Relaxed structures from a DFT study of these cases:
- the reaction HfI* + F* + HI(g) → HfI2* + HF(g) at a top Hf atom (originally bonded to 6 F) on amorphous HfF4
- the reaction HfI2* + 2 F* → Hf vacancy + HfF2I2(g) at a top Hf atom (originally bonded to 6 F) on amorphous HfF4
- the reaction Hf* + 4 F* → Hf vacancy + HfF4(g) at a top Hf atom (originally bonded to 6 F) on amorphous HfF4
- the reaction Hf* + 4 F* + 2 HI(g) → Hf vacancy + HfF2I2(g) + 2 HF(g) at a top Hf atom (originally bonded to 6 F) on amorphous HfF4
- the reaction HfI* + F* + SiI4(g) → HfI2* + SiFI3(g) at a top Hf atom (originally bonded to 6 F) on amorphous HfF4
- the reaction Hf* + 4 F* + 2 SiI4(g) → Hf vacancy + HfF2I2(g) + 2 SiFI3(g) at a top Hf atom (originally bonded to 6 F) on amorphous HfF4
- a top Hf atom (originally bonded to 6 F) carrying 1 I (the surface has 1 F fewer) on amorphous HfF4
- a top Hf atom (originally bonded to 6 F) carrying 2 I (the surface has 2 F fewer) on amorphous HfF4

They can include metastable forms and reference structures, such as a clean host or a free molecule. Learned potentials proposed many of the starting structures, and made any amorphous part.

A slab (F82Hf21I2), relaxed in r2SCAN+rVV10 with the first 41 atoms held:
105
Lattice="11.8 0 0 0 11.8 0 0 0 30" pbc="T T F"
F 5.717 9.584 6
F 1.492 7.548 6.907
F 9.397 2.659 7.144
F 1.214 11.111 7.293
F 5.964 4.958 7.647
F 2.848 3.16 7.697
F 9.274 11.02 7.718
F 5.382 11.571 7.737
F 3.58 6.214 7.822
F 3.494 8.928 7.803
Hf 5.394 9.531 7.841
F 5.854 7.575 8.051
F 11.416 1.073 8.326
F 5.754 2.096 8.572
F 0.294 3.442 8.555
F 7.288 9.639 8.612
F 8.407 6.707 8.658
Hf 2.073 7.484 8.687
Hf 10.201 2.698 8.822
F 10.072 4.825 8.817
F 11.653 7.276 8.796
F 3.118 0.094 8.944
F 1.584 5.478 9.087
Hf 5.205 5.897 9.073
Hf 1.021 11.507 9.11
F 1.482 9.423 9.271
Hf 2.189 3.504 9.42
Hf 8.826 10.73 9.517
Hf 5.036 0.693 9.615
F 9.318 0.978 9.594
F 9.474 8.8 9.646
Hf 9.971 6.732 9.745
F 4.931 10.3 9.732
F 11.016 10.793 9.744
F 8.427 3.249 9.844
F 3.878 7.447 9.807
F 1.375 1.622 9.867
F 7.02 11.754 9.894
F 3.743 4.77 10.005
F 3.712 2.307 10.123
F 6.196 4.356 10.172
F 6.28 6.848 10.531
F 10.861 2.771 10.88
F 1.653 7.332 10.859
F 10.905 5.323 10.992
F 1.717 11.217 11.128
F 6.02 1.926 11.168
F 1.287 3.804 11.305
F 8.682 6.648 11.332
F 11.076 7.758 11.256
F 4.147 0.239 11.471
Hf 7.342 3.401 11.54
F 7.399 8.911 11.538
F 9.027 11.05 11.597
F 8.41 1.655 12.016
F 11.29 0.408 12.118
F 9.147 4.086 12.217
F 6.884 5.176 12.373
Hf 11.328 3.993 12.486
Hf 6.981 7.286 12.495
F 2.312 9.232 12.482
F 4.934 7.18 12.62
Hf 0.806 7.782 12.629
F 0.62 5.715 12.812
F 11.565 9.571 12.807
Hf 2.885 11.157 12.789
F 4.641 10.111 12.868
F 2.372 1.376 13.008
Hf 9.676 0.494 13.117
F 4.193 4.447 13.254
F 10.515 2.391 13.465
F 6.779 2.944 13.5
F 2.514 6.923 13.531
F 1.11 3.392 13.748
F 10.907 7.344 13.702
F 4.601 1.458 13.806
F 8.497 6.977 13.863
F 6.68 8.812 13.932
F 9.483 10.437 14.027
F 1.256 11.095 14.042
F 6.569 11.525 13.978
F 10.422 4.892 14.196
Hf 3.093 2.891 14.291
F 6.153 6.259 14.415
Hf 4.176 6.262 14.488
F 8.375 1.236 14.615
F 0.998 8.592 14.653
F 10.929 0.286 14.791
F 3.55 10.971 14.786
F 4.239 8.372 14.855
Hf 5.41 10.062 14.904
Hf 11.412 10.078 14.897
Hf 6.372 1.634 15.045
F 2.825 4.732 15.143
F 4.911 3.097 15.427
Hf 9.965 6.527 15.36
F 10.146 8.574 15.68
F 2.498 1.955 15.791
F 5.484 0.111 16.053
F 4.329 6.317 16.361
F 6.178 9.431 16.5
F 7.081 2.257 16.659
F 0.168 10.381 16.657
I 0.328 6.074 16.91
I 8.039 5.718 17.034

A slab (F82Hf21I2), relaxed in r2SCAN+rVV10 with the first 41 atoms held:
105
Lattice="11.8 0 0 0 11.8 0 0 0 30" pbc="T T F"
F 5.717 9.584 6
F 1.492 7.548 6.907
F 9.397 2.659 7.144
F 1.214 11.111 7.293
F 5.964 4.958 7.647
F 2.848 3.16 7.697
F 9.274 11.02 7.718
F 5.382 11.571 7.737
F 3.58 6.214 7.822
F 3.494 8.928 7.803
Hf 5.394 9.531 7.841
F 5.854 7.575 8.051
F 11.416 1.073 8.326
F 5.754 2.096 8.572
F 0.294 3.442 8.555
F 7.288 9.639 8.612
F 8.407 6.707 8.658
Hf 2.073 7.484 8.687
Hf 10.201 2.698 8.822
F 10.072 4.825 8.817
F 11.653 7.276 8.796
F 3.118 0.094 8.944
F 1.584 5.478 9.087
Hf 5.205 5.897 9.073
Hf 1.021 11.507 9.11
F 1.482 9.423 9.271
Hf 2.189 3.504 9.42
Hf 8.826 10.73 9.517
Hf 5.036 0.693 9.615
F 9.318 0.978 9.594
F 9.474 8.8 9.646
Hf 9.971 6.732 9.745
F 4.931 10.3 9.732
F 11.016 10.793 9.744
F 8.427 3.249 9.844
F 3.878 7.447 9.807
F 1.375 1.622 9.867
F 7.02 11.754 9.894
F 3.743 4.77 10.005
F 3.712 2.307 10.123
F 6.196 4.356 10.172
F 6.274 6.843 10.539
F 10.882 2.766 10.866
F 1.609 7.351 10.874
F 10.926 5.314 10.962
F 1.756 11.211 11.116
F 6.014 1.916 11.159
F 1.297 3.875 11.308
F 8.661 6.606 11.316
F 11.013 7.724 11.37
F 4.188 0.233 11.462
Hf 7.336 3.381 11.539
F 7.407 8.882 11.58
F 9.011 11.046 11.58
F 8.409 1.64 12.01
F 11.284 0.42 12.069
F 9.145 4.07 12.184
F 6.87 5.139 12.394
Hf 11.324 3.99 12.468
Hf 6.975 7.247 12.505
F 2.384 9.224 12.469
F 4.936 7.121 12.624
Hf 0.815 7.818 12.665
F 11.698 9.641 12.763
Hf 2.93 11.166 12.776
F 2.405 1.434 12.893
F 0.448 5.809 12.907
F 4.696 10.119 12.874
Hf 9.692 0.477 13.102
F 4.191 4.394 13.251
F 10.522 2.383 13.443
F 6.735 2.872 13.489
F 2.501 6.846 13.492
F 1.104 3.407 13.723
F 4.555 1.3 13.837
F 8.516 6.883 13.846
F 9.597 10.389 13.913
F 1.275 11.235 13.943
F 10.897 7.695 14.003
F 6.676 8.736 13.977
F 6.611 11.431 14.041
F 10.382 4.862 14.134
Hf 3.079 2.846 14.271
F 6.149 6.213 14.443
Hf 4.166 6.206 14.487
F 8.373 1.213 14.594
F 1.165 8.665 14.644
F 10.924 0.284 14.791
F 4.208 8.295 14.824
F 3.493 10.828 14.789
Hf 5.374 9.986 14.929
Hf 11.532 10.109 14.879
Hf 6.358 1.532 15.029
F 2.804 4.685 15.141
F 4.898 3.007 15.396
Hf 9.89 6.411 15.378
F 2.438 1.893 15.739
F 5.415 0.024 16.041
F 11.591 6.149 16.14
F 4.318 6.259 16.359
F 0.601 10.585 16.469
F 6.045 9.325 16.556
F 7.02 2.043 16.701
I 9.596 8.922 16.763
I 8.217 5.101 17.01

A slab (F82Hf21I2), relaxed in r2SCAN+rVV10 with the first 41 atoms held:
105
Lattice="11.8 0 0 0 11.8 0 0 0 30" pbc="T T F"
F 5.717 9.584 6
F 1.492 7.548 6.907
F 9.397 2.659 7.144
F 1.214 11.111 7.293
F 5.964 4.958 7.647
F 2.848 3.16 7.697
F 9.274 11.02 7.718
F 5.382 11.571 7.737
F 3.58 6.214 7.822
F 3.494 8.928 7.803
Hf 5.394 9.531 7.841
F 5.854 7.575 8.051
F 11.416 1.073 8.326
F 5.754 2.096 8.572
F 0.294 3.442 8.555
F 7.288 9.639 8.612
F 8.407 6.707 8.658
Hf 2.073 7.484 8.687
Hf 10.201 2.698 8.822
F 10.072 4.825 8.817
F 11.653 7.276 8.796
F 3.118 0.094 8.944
F 1.584 5.478 9.087
Hf 5.205 5.897 9.073
Hf 1.021 11.507 9.11
F 1.482 9.423 9.271
Hf 2.189 3.504 9.42
Hf 8.826 10.73 9.517
Hf 5.036 0.693 9.615
F 9.318 0.978 9.594
F 9.474 8.8 9.646
Hf 9.971 6.732 9.745
F 4.931 10.3 9.732
F 11.016 10.793 9.744
F 8.427 3.249 9.844
F 3.878 7.447 9.807
F 1.375 1.622 9.867
F 7.02 11.754 9.894
F 3.743 4.77 10.005
F 3.712 2.307 10.123
F 6.196 4.356 10.172
F 6.276 6.851 10.53
F 10.883 2.765 10.874
F 1.602 7.332 10.857
F 10.928 5.308 10.966
F 1.733 11.218 11.116
F 6.018 1.918 11.166
F 1.292 3.881 11.308
F 8.656 6.603 11.303
F 11.002 7.701 11.394
F 4.164 0.238 11.462
Hf 7.341 3.386 11.54
F 7.413 8.897 11.559
F 9.013 11.059 11.571
F 8.42 1.646 12.021
F 11.293 0.419 12.082
F 9.152 4.066 12.189
F 6.879 5.154 12.387
F 2.394 9.208 12.411
Hf 11.323 3.989 12.479
Hf 6.981 7.266 12.491
F 4.949 7.135 12.617
Hf 0.837 7.805 12.649
F 11.703 9.615 12.728
Hf 2.906 11.151 12.772
F 0.43 5.82 12.93
F 4.678 10.123 12.866
F 2.398 1.402 12.951
Hf 9.697 0.465 13.108
F 4.218 4.411 13.252
F 2.527 6.821 13.444
F 10.54 2.377 13.465
F 6.776 2.906 13.499
F 1.123 3.427 13.722
F 4.601 1.386 13.816
F 8.543 6.936 13.805
F 9.582 10.349 13.858
F 6.676 8.765 13.964
F 1.264 11.162 13.969
F 6.601 11.465 14.018
F 10.357 4.903 14.13
F 10.924 7.754 14.105
Hf 3.106 2.864 14.277
Hf 4.187 6.236 14.484
F 6.172 6.241 14.45
F 8.393 1.198 14.604
F 1.227 8.654 14.59
F 10.915 0.2 14.798
F 4.201 8.336 14.782
Hf 11.489 10.007 14.85
F 3.529 10.917 14.782
Hf 5.383 10.024 14.914
Hf 6.384 1.585 15.041
F 2.846 4.705 15.143
F 4.911 3.042 15.419
Hf 9.819 6.417 15.404
F 2.467 1.93 15.759
F 5.478 0.071 16.058
F 8.428 5.487 16.231
F 4.298 6.336 16.356
F 0.51 10.397 16.488
F 7.097 2.22 16.646
F 5.972 9.344 16.564
I 9.37 8.934 16.701
I 0.175 5.828 16.935
